Relaxed structures: amorphous Al79Hf21 oxynitride with 47% N

A learned potential made each cell by melting and quenching, and DFT then relaxed it at 0 K.

A cell of the glass, with its volume free (Al34Hf9N26O30), relaxed in r2SCAN+rVV10:
99
Lattice="10.404 0 0 0 10.404 0 0 0 10.404" pbc="T T T"
Al 7.224 8.012 0.108
Al 4.865 9.737 0.076
N 6.798 9.761 0.317
N 4.492 1.144 0.449
Al 2.672 1.692 0.511
Al 0.667 4.706 0.615
N 2.433 5.399 0.59
Al 2.544 7.335 0.683
O 10.224 3.114 0.828
O 9.785 5.951 0.962
N 3.65 8.772 1.005
Al 10.269 1.257 1.076
N 1.517 0.57 1.393
Hf 8.086 3.298 1.363
Al 6.988 0.773 1.605
O 3.187 2.955 1.782
O 7.42 7.468 1.844
N 8.692 1.366 2.028
Al 4.553 1.87 2.186
Al 2.994 4.623 2.167
N 6.202 2.692 2.279
Al 8.701 6.301 2.284
O 1.675 7.631 2.288
Hf 2.524 9.587 2.523
O 1.204 4.702 2.803
N 8.079 4.663 2.883
Al 6.428 8.468 3.024
O 6.316 10.28 2.957
O 4.419 5.34 3.073
Al 1.077 6.443 3.43
O 9.794 9.552 3.437
N 3.717 0.878 3.524
Al 9.316 0.787 3.637
Hf 6.056 4.208 3.743
N 4.711 8.409 3.714
N 9.698 6.674 3.826
Al 0.918 3.503 4.218
Al 4.989 10.164 4.206
N 0.305 1.798 4.348
Al 4.116 6.834 4.25
O 7.449 8.438 4.441
Al 8.902 5.15 4.521
Al 9.22 8.312 4.465
O 2.62 3.655 4.683
N 2.343 6.404 4.761
O 1.76 9.392 4.791
Al 3.598 2.157 4.876
O 8.203 0.963 5.061
N 5.133 3.139 5.207
O 7.281 5.236 5.197
Al 1.291 0.601 5.39
N 10.134 4.205 5.529
Al 3.313 4.97 5.775
O 4.714 6.097 5.769
Al 1.986 7.909 5.781
N 5.477 0.286 5.944
Hf 7.343 9.762 6.136
Hf 9.314 2.257 6.205
O 9.208 8.612 6.219
N 2.7 1.438 6.358
Al 5.918 2.137 6.532
O 0.099 0.657 6.716
N 3.468 8.335 6.791
Al 7.243 4.896 6.885
N 7.45 3.076 7.074
N 0.937 7.208 7.184
O 6.917 8.007 7.233
Hf 0.602 5.261 7.266
Hf 3.843 10.228 7.307
N 2.671 4.499 7.494
O 8.746 5.805 7.536
Al 8.666 7.61 7.553
Al 3.032 2.684 7.727
Hf 5.063 7.331 7.718
O 7.816 0.282 7.789
O 5.92 5.423 7.868
O 4.793 2.082 8.017
O 9.769 2.621 8.213
Al 2.142 8.002 8.365
O 2 9.833 8.395
Hf 0.73 1.01 8.595
O 4.912 9.339 8.739
Al 8.131 3.058 8.813
O 3.427 6.798 8.994
O 0.285 5.081 9.235
N 2.169 2.298 9.283
Al 3.218 5.024 9.328
Al 7.865 0.314 9.519
N 8.793 7.742 9.462
Al 6.174 5.25 9.605
Al 9.135 5.878 9.626
Al 5.356 2.347 9.74
O 4.801 4.128 9.859
N 7.843 4.582 9.928
O 5.987 6.966 9.864
N 9.747 0.163 9.953
N 7.2 1.995 10.017
O 1.253 7.915 9.971
Al 10.186 8.795 10.017

A cell of the glass, with its volume free (Al35Hf9N27O30), relaxed in r2SCAN+rVV10:
101
Lattice="10.5469 0 0 0 10.5469 0 0 0 10.5469" pbc="T T T"
O 1.77 9.718 0.023
O 7.67 4.891 0.207
N 10.402 0.894 0.343
Al 8.959 3.694 0.289
Al 2.621 8.185 0.314
O 7.58 10.09 0.433
Hf 1.852 1.83 0.635
O 5.233 3.86 0.554
O 1.853 6.575 0.642
O 5.309 6.598 0.677
N 2.402 3.789 0.852
O 10.308 8.272 1.129
Al 8.672 0.981 1.191
O 10.106 4.793 1.187
Al 6.248 5.144 1.201
Al 0.325 9.949 1.318
Hf 5.174 0.04 1.598
O 3.568 1.319 1.578
N 3.899 8.667 1.576
Hf 8.35 8.52 1.747
O 8.891 2.679 1.759
Al 4.545 2.823 1.86
Hf 0.309 6.481 2.087
N 6.06 1.73 2.332
Al 5.153 7.345 2.31
N 9.147 10.232 2.541
O 0.979 2.506 2.646
Al 2.162 3.973 2.644
Al 10.067 3.704 2.679
O 6.413 8.615 2.725
O 1.439 10.417 2.732
O 8.887 6.835 2.805
N 6.213 5.638 2.924
Hf 2.892 9.034 3.316
O 1.274 7.752 3.399
N 3.82 3.695 3.476
N 0.871 4.937 3.48
Al 0.903 1.208 3.843
Al 7.875 5.732 3.805
O 8.832 4.213 3.867
O 4.204 7.128 3.921
N 4.508 10.324 3.867
Al 4.836 5.188 4.07
Hf 6.149 1.579 4.346
Al 5.951 9.245 4.391
Al 9.043 10.385 4.426
N 9.852 1.493 4.775
N 7.244 10.456 4.962
Al 0.804 8.071 5.109
Al 3.272 2.978 5.222
Al 8.91 3.07 5.247
N 2.019 1.528 5.313
Al 0.769 4.912 5.335
O 2.334 9.049 5.37
N 7.704 6.263 5.514
N 9.91 9.131 5.519
N 7.149 2.971 5.716
N 4.644 1.908 5.811
Hf 3.554 0.122 5.881
N 5.023 5.332 5.866
Al 4.589 7.125 5.851
O 2.399 4.321 6.04
N 0.382 6.541 5.991
N 5.457 8.716 6.083
Al 0.411 1.868 6.321
N 10.314 3.642 6.388
Hf 9.085 7.145 6.606
Al 6.934 9.729 6.742
Hf 6.765 4.956 6.84
O 3.136 6.972 6.9
Al 6.03 2.153 6.969
Al 10.016 9.698 7.297
Al 2.694 5.334 7.463
N 0.014 0.83 7.824
Al 2.597 8.365 7.823
N 8.337 8.995 7.806
N 6.332 0.543 7.859
N 3.288 10.1 7.9
Al 10.213 4.562 8.025
N 8.77 5.681 8.058
O 0.933 8.917 8.073
N 6.108 3.218 8.395
O 1.229 5.253 8.572
N 6.039 5.965 8.708
Al 1.626 0.037 8.815
Al 4.893 10.308 8.755
O 3.541 4.881 8.983
Al 9.846 1.628 9.31
O 2.153 1.664 9.306
Al 5.174 4.389 9.328
O 3.356 7.697 9.341
O 5.741 8.841 9.325
Al 6.528 1.711 9.363
O 9.978 3.401 9.378
Al 7.741 6.119 9.451
Al 5.066 7.231 9.549
Al 7.518 9.069 9.469
O 8.127 1.9 10.059
Al 2.144 5.074 10.15
O 5.215 0.789 10.202
O 7.93 7.608 10.401

A cell of the glass, with its volume free (Al34Hf9N26O30), relaxed in r2SCAN+rVV10:
99
Lattice="10.4746 0 0 0 10.4746 0 0 0 10.4746" pbc="T T T"
Al 0.535 8.725 0.003
Al 4.324 2.205 0.245
O 6.154 7.561 0.219
O 4.796 5.086 0.337
O 9.478 9.553 0.421
N 2.782 3.172 0.521
N 8.547 2.1 0.592
N 7.8 4.879 0.607
O 3.33 0.733 0.707
O 10.285 4.489 1.025
O 10.384 7.257 1.249
N 1.982 8.919 1.31
O 5.642 2.325 1.377
Al 7.184 3.234 1.364
N 2.42 5.643 1.435
N 0.835 1.618 1.668
Al 9.094 5.913 1.705
Hf 1.401 3.751 1.935
Al 1.613 7.227 1.951
Al 6.304 7.724 2.034
Al 9.521 1.403 2.091
Al 4.153 5.365 2.086
O 8.045 7.387 2.052
Al 9.235 8.743 2.054
O 8.531 10.442 2.483
Hf 2.235 0.266 2.719
N 5.097 6.684 2.843
O 6.975 3.602 3.057
Al 5.337 2.445 3.183
O 6.379 9.078 3.157
O 9.343 5.445 3.435
N 4.367 4.063 3.491
O 10.114 8.723 3.552
O 9.255 2.172 3.691
O 1.704 6.845 3.703
N 3.765 1.383 3.787
Al 7.435 10.348 3.86
O 2.372 9.25 4.025
N 1.297 3.618 4.061
N 6.46 1.356 4.321
Al 5.193 5.588 4.326
O 0.986 0.735 4.399
Al 7.727 2.778 4.404
Al 3.083 3.064 4.404
Hf 0.541 5.582 4.644
Al 3.173 7.782 4.625
Al 0.193 2.251 4.757
Al 6.27 8.241 4.835
Al 4.921 0.388 5.041
Al 8.244 5.661 5.028
O 3.648 6.101 5.104
Al 9.399 8.49 5.083
N 4.64 8.915 5.25
N 6.557 6.435 5.335
N 7.754 9.275 5.419
Al 1.423 9.773 5.446
N 8.3 3.962 5.665
N 9.625 6.736 5.686
O 3.056 3.244 6.183
O 2.19 7.98 6.23
O 10.214 2.132 6.516
N 10.345 9.338 6.52
O 1.14 5.224 6.681
O 5.139 4.567 6.85
N 2.359 0.125 6.863
N 5.012 0.601 6.906
Hf 3.297 5.361 6.905
Al 8.821 3.122 7.153
Al 5.973 6.458 7.192
Hf 3.86 9.083 7.222
Hf 0.415 7.459 7.358
Hf 3.422 1.823 7.5
O 4.273 6.918 7.609
Hf 8.194 9.206 7.607
Hf 0.587 0.607 7.835
O 6.385 8.172 7.778
O 7.302 2.469 7.866
Al 6.041 3.749 8.116
Al 0.969 4.025 8.157
Al 6.111 1.108 8.303
N 9.045 7.515 8.392
O 9.222 0.365 8.544
Al 8.561 5.802 8.547
N 1.549 2.308 8.641
N 9.602 4.215 8.574
N 6.778 5.433 8.562
O 2.391 4.984 8.769
N 4.926 2.452 8.989
O 1.234 7.899 9.096
N 4.172 9.302 9.222
N 6.948 10.261 9.296
Al 5.862 8.794 9.427
O 1.328 10.424 9.718
Al 8.447 0.4 10.15
Al 9.168 3.736 10.349
Al 6.352 5.799 10.327
Al 3.053 4.872 10.361
Al 2.922 9.635 10.388
Al 1.735 1.641 10.458

A cell of the glass, with its volume free (Al35Hf9N27O30), relaxed in r2SCAN+rVV10:
101
Lattice="10.5255 0 0 0 10.5255 0 0 0 10.5255" pbc="T T T"
Al 4.08 9.181 0.093
O 3.879 2.715 0.266
N 9.315 3.641 0.441
Al 9.33 8.229 0.424
O 5.558 10.24 0.365
Al 8.172 2.054 0.567
N 6.635 3.061 0.944
O 3.87 5.531 0.926
Al 0.947 10.465 0.904
O 2.467 9.566 0.952
Al 2.929 3.95 1.178
N 9.959 6.636 1.172
Hf 7.629 4.862 1.336
O 10.019 9.537 1.435
O 0.59 1.502 1.652
O 7.782 0.86 1.821
N 4.564 8.43 1.922
Al 5.973 9.641 2.019
Al 4.677 6.615 2.125
O 6.357 6.127 2.397
O 7.485 8.801 2.489
Al 6.396 2.048 2.569
O 2.13 3.56 2.636
Al 3.164 9.435 2.588
Al 8.762 10.109 2.619
Al 10.226 6.311 2.975
Al 1.423 2.049 3.188
O 8.795 5.202 3.21
N 5.563 0.387 3.346
O 4.853 3.06 3.27
N 2.612 0.551 3.37
O 4.045 5.855 3.634
Al 4.15 1.506 3.788
N 7.479 2.776 3.783
Hf 7.398 7.237 3.832
O 2.705 8.467 3.946
O 9.407 7.53 3.969
N 9.005 0.009 4.312
Al 5.047 4.516 4.331
N 1.092 6.085 4.265
Al 2.807 6.811 4.453
Al 7.962 1.362 4.833
Hf 8.15 4.188 4.915
O 6.54 5.382 4.898
N 1.186 2.58 5.07
Al 5.807 10.021 5.053
Al 0.952 4.429 5.169
N 6.451 8.335 5.166
Hf 2.376 10.103 5.275
Al 0 7.299 5.434
O 0.641 8.996 5.389
O 3.843 1.577 5.517
Al 9.52 9.637 5.793
O 8.973 2.445 5.871
O 9.894 4.916 5.864
O 4.556 4.049 5.994
N 6.635 0.915 6.118
O 3.421 6.949 6.12
N 4.199 9.671 6.199
Al 2.944 2.915 6.292
Al 0.094 1.712 6.506
O 2.056 4.499 6.631
N 8.983 7.941 6.555
Al 7.174 8.055 6.828
O 1.487 0.45 6.86
O 0.853 6.974 7.069
N 9.438 0.292 7.178
Al 2.337 6.113 7.216
Hf 4.958 0.829 7.318
Al 5.674 4.715 7.251
N 7.544 4.044 7.446
Al 9.497 4.298 7.479
Hf 4.461 8.146 7.617
Hf 7.953 1.786 7.707
N 6.247 6.573 7.71
N 3.195 2.044 7.981
Al 9.953 7.397 7.99
N 10.315 2.81 8.071
N 6.342 9.157 8.187
Al 2.284 0.473 8.438
Al 7.588 5.498 8.644
O 3.158 6.584 8.645
N 9.462 5.754 8.651
N 6.145 1.535 8.877
N 4.798 4.307 8.913
O 3.543 9.739 8.871
Al 9.88 10.337 8.871
Al 3.181 3.352 9.206
O 10.076 8.567 9.312
Al 6.594 7.67 9.543
Al 6.87 10.374 9.63
N 0.929 0.455 9.652
N 8.595 0.924 9.691
Al 4.399 5.911 9.757
O 4.847 7.68 9.91
Hf 0.265 2.391 9.997
Al 5.516 2.863 10.019
N 1.688 4.023 10.186
N 7.038 5.97 10.294
Hf 10.457 5.224 10.363
O 7.717 8.755 10.389

A cell of the glass, with its volume free (Al34Hf9N26O30), relaxed in r2SCAN+rVV10:
99
Lattice="10.6364 0 0 0 10.6364 0 0 0 10.6364" pbc="T T T"
O 7.851 0.188 0.374
O 4.231 0.995 0.422
N 6.582 2.906 0.44
Al 5.681 4.481 0.559
N 0.875 8.921 0.552
N 4.174 9.083 0.625
Hf 8.361 2.166 0.875
Hf 2.654 7.826 0.851
O 1.529 4.169 1.02
Al 1.061 0.121 1.137
N 9.24 4.155 1.108
Al 9.998 8.072 1.238
Al 5.108 2.129 1.391
O 4.245 3.727 1.46
O 10.513 1.519 1.623
Hf 5.63 7.688 1.582
Al 0.195 3.344 1.665
N 6.277 5.631 1.904
O 3.748 6.624 2.048
Al 8.012 10.291 1.984
Al 3.888 10.433 2.019
Al 8.082 5.331 2.128
N 9.165 6.846 2.296
O 9.54 9.447 2.358
N 2.171 0.03 2.528
N 6.968 8.914 2.524
N 5.094 1.006 2.9
N 8.216 1.29 2.924
Hf 4.527 5 3.209
O 4.377 8.926 3.256
O 0.045 3.2 3.408
Al 10.003 1.498 3.497
Al 8.55 8.367 3.516
O 8.356 4.969 3.906
Al 9.724 6.108 3.89
Al 6.955 1.985 4.061
N 5.76 3.498 4.098
O 2.899 4.088 4.076
Hf 5.944 9.927 4.203
Al 1.151 4.124 4.339
O 0.718 5.807 4.297
Al 1.849 10.486 4.303
Al 4.521 1.895 4.524
Al 3.721 8.061 4.728
O 9.506 7.554 4.815
O 7.815 9.38 4.848
N 0.274 0.807 4.929
N 4.262 6.274 4.903
N 2.051 8.767 5.012
Al 7.21 4.265 5.065
O 2.935 1.283 5.155
N 5.962 1 5.361
O 7.97 2.718 5.46
O 5.027 8.928 5.723
Al 2.949 4.937 5.806
Al 1.462 1.893 6.033
Hf 0.68 7.649 5.97
N 1.34 3.693 6.092
O 6.887 5.445 6.329
Al 5.178 5.97 6.472
Al 8.382 9.14 6.5
Al 10.177 0.28 6.585
O 10.132 9.162 6.629
Al 7.112 1.598 6.674
O 4.317 4.392 6.812
N 1.971 6.155 6.812
O 9.834 5.938 7.067
N 8.324 0.289 7.208
Al 0.653 4.929 7.26
N 7.441 7.892 7.423
Al 8.102 6.148 7.513
N 0.891 1.113 7.62
Hf 5.703 8.822 7.632
N 4.532 7.167 7.8
N 6.3 2.525 7.992
Al 2.635 7.173 8.145
Al 4.759 3.395 8.228
O 1.266 8.267 8.171
O 3.635 10.418 8.587
Al 2.434 1.046 8.749
O 3.146 2.723 8.813
O 0.767 4.557 9.029
N 8.065 5.008 9.007
Al 7.481 3.252 9.115
O 6.263 10.169 9.107
Al 8.023 0.186 9.155
Al 10.486 1.147 9.159
O 9.762 10.111 9.331
Al 0.155 8.683 9.441
N 8.918 2.051 9.49
Al 4.762 6.463 9.469
N 4.799 4.669 9.608
N 2.847 6.535 9.908
Hf 9.722 5.262 10.014
Al 4.7 10.356 9.972
Hf 2.66 4.373 10.083
O 1.329 0.977 10.195
O 9.813 7.297 10.171
O 5.976 7.351 10.312

A cell of the glass, with its volume free (Al33Hf10N27O29), relaxed in r2SCAN+rVV10:
99
Lattice="10.5427 0 0 0 10.5427 0 0 0 10.5427" pbc="T T T"
O 1.187 10.24 0.161
O 3.895 3.435 0.335
Hf 6.644 6.177 0.331
O 2.2 6.296 0.369
Al 5.308 9.025 0.415
Hf 7.756 2.92 0.698
Al 3.389 7.482 0.768
N 8.18 7.395 0.998
Al 0.274 3.706 1.186
O 8.737 10.161 1.221
N 5.134 7.21 1.314
O 0.254 7.961 1.336
O 10.018 5.322 1.53
O 4.942 10.123 1.631
N 7.234 4.83 1.731
Al 0.997 6.231 1.733
Al 1.228 9.395 1.699
N 9.46 2.554 1.775
Al 9.198 8.574 1.895
N 6.369 2.2 2.042
Al 3.411 3.602 1.979
N 1.712 4.261 2.222
O 2.675 8.446 2.163
Al 9.538 0.819 2.308
O 3.435 2.038 2.749
Hf 5.036 0.981 2.942
Al 6.2 3.78 2.909
O 4.639 4.669 2.865
Hf 8.565 6.033 2.885
N 0.471 10.471 2.899
Al 5.148 6.388 3.072
O 1.054 6.445 3.532
N 9.188 8.132 3.677
O 8.504 0.698 3.813
Al 2.997 8.484 3.969
Hf 1.021 4.316 4.07
N 6.767 6.376 4.129
O 3.343 10.259 4.299
O 0.339 2.392 4.442
N 4.191 7.192 4.448
Hf 8.804 2.697 4.456
N 9.529 4.842 4.482
O 5.835 9.741 4.535
N 6.901 3.478 4.607
Al 0.208 7.605 4.563
Hf 1.307 0.287 4.698
Al 8.865 9.701 4.695
O 4.951 1.62 5.084
N 1.571 8.711 5.114
Hf 6.218 7.995 5.342
O 2.484 4.528 5.443
Al 6.891 5.084 5.467
Al 4.606 10.54 5.534
Al 5.774 2.832 5.988
O 7.943 8.759 6.028
N 10.041 10.35 6.003
Hf 3.802 5.975 6.129
Al 9.812 5.369 6.349
O 10.503 7.034 6.268
O 8.848 2.414 6.418
N 1.785 1.652 6.453
N 5.346 4.647 6.465
Al 10.402 1.478 6.765
Al 2.013 3.465 6.844
O 8.07 5.398 6.763
Al 1.32 8.194 6.921
O 5.236 7.491 7.02
Al 8.761 9.686 7.3
N 4.356 10.162 7.317
N 0.418 4.321 7.388
O 7.495 0.319 7.583
Al 2.689 0.564 7.576
N 2.647 7 7.577
N 5.947 2.314 7.814
Al 3.98 8.323 8.028
N 1.626 9.658 8.142
Al 5.848 0.447 8.237
Al 7.987 2.037 8.23
Al 4.996 3.901 8.236
N 3.148 3.957 8.214
Al 7.598 5.094 8.444
N 10.051 1.438 8.556
Al 10.243 3.289 8.851
Hf 1.589 5.57 8.957
O 7.742 6.685 9.133
N 9.209 9.244 9.098
N 8.467 3.69 9.189
O 10.536 6.618 9.214
Al 0.164 10.359 9.156
O 2.994 1.162 9.268
O 5.976 4.942 9.279
Al 2.728 2.92 9.739
O 6.295 9.728 9.676
Al 2.623 10.004 9.747
Al 9.152 7.484 9.817
O 7.59 1.36 9.948
N 3.802 8.637 9.909
N 1.029 3.656 10.054
Al 7.968 10.214 10.125
